Relaxed structures: C2/m As2Te3(100) on P63mc ZnO(10-10)

2 cells of As2Te3(100) on 5 of ZnO(10-10), with [010] along [2-423]; the film is strained by +3.4% and +0.9% in the plane and −0.8% along its normal. The learned potential PET-MAD placed the film on the substrate, for up to three pairs of terminations. DFT then relaxed up to 6 Å on each side of the interface, with the rest of the substrate held and the rest of the film rigid, and the same atoms of each slab alone.

The strained slab of C2/m As2Te3(100) alone (32 As and 48 Te atoms), relaxed in r2SCAN+rVV10:
80
Lattice="-6.4641 5.2019 0 -3.232 -10.4037 0 0 0 43.2" pbc="T T F"
Te -0.706 -0.764 7.645
Te -3.938 1.836 7.645
As -3.165 -0.519 8.826
As -6.397 2.081 8.826
Te -3.495 -7.348 9.003
Te -6.727 -4.747 9.003
As -6.097 -7.286 10.131
As -9.329 -4.685 10.131
Te -3.086 -3.618 10.327
Te -6.318 -1.017 10.327
Te -2.432 0.393 11.163
Te -5.664 2.994 11.163
As -2.607 -6.303 11.403
As -5.839 -3.703 11.403
Te -5.232 -6.249 12.522
Te -8.464 -3.648 12.522
As -2.269 -2.625 12.615
As -5.501 -0.024 12.615
Te -4.711 -2.367 13.857
Te -7.943 0.234 13.857
Te -1.965 1.012 14.854
Te -5.197 3.613 14.854
As -1.188 -1.359 16.042
As -4.42 1.242 16.042
Te -4.686 -5.536 16.223
Te -7.918 -2.936 16.223
As -4.081 -8.101 17.328
As -7.313 -5.5 17.328
Te -4.258 -1.791 17.579
Te -7.49 0.81 17.579
Te -0.422 -0.418 18.375
Te -3.654 2.183 18.375
As -3.827 -4.509 18.63
As -7.059 -1.908 18.63
Te -3.225 -7.071 19.734
Te -6.457 -4.47 19.734
As -3.496 -0.836 19.906
As -6.728 1.765 19.906
Te -2.713 -3.207 21.102
Te -5.945 -0.606 21.102
Te -3.199 -10.232 22.099
Te -6.431 -7.631 22.099
As -2.422 0.402 23.287
As -5.654 3.003 23.287
Te -2.688 -6.376 23.468
Te -5.921 -3.775 23.468
As -5.316 -6.339 24.573
As -8.548 -3.738 24.573
Te -2.26 -2.63 24.823
Te -5.492 -0.029 24.823
Te -4.889 -9.06 25.62
Te -8.121 -6.459 25.62
As -1.829 -5.349 25.874
As -5.061 -2.748 25.874
Te -4.46 -5.309 26.979
Te -7.692 -2.708 26.979
As -1.499 -1.675 27.15
As -4.731 0.926 27.15
Te -3.947 -1.445 28.347
Te -7.179 1.155 28.347
Te -4.433 -8.47 29.344
Te -7.665 -5.869 29.344
As -0.425 -0.438 30.532
As -3.657 2.163 30.532
Te -3.903 -4.607 30.675
Te -7.136 -2.006 30.675
As -3.306 -7.162 31.803
As -6.538 -4.561 31.803
Te -3.495 -0.871 32.052
Te -6.727 1.73 32.052
Te -6.077 -7.268 32.834
Te -9.309 -4.667 32.834
As -3.067 -3.599 33.089
As -6.3 -0.999 33.089
Te -2.449 -6.157 34.229
Te -5.681 -3.556 34.229
As -2.767 0.041 34.392
As -5.999 2.642 34.392
Te -1.983 -2.288 35.593
Te -5.215 0.313 35.593
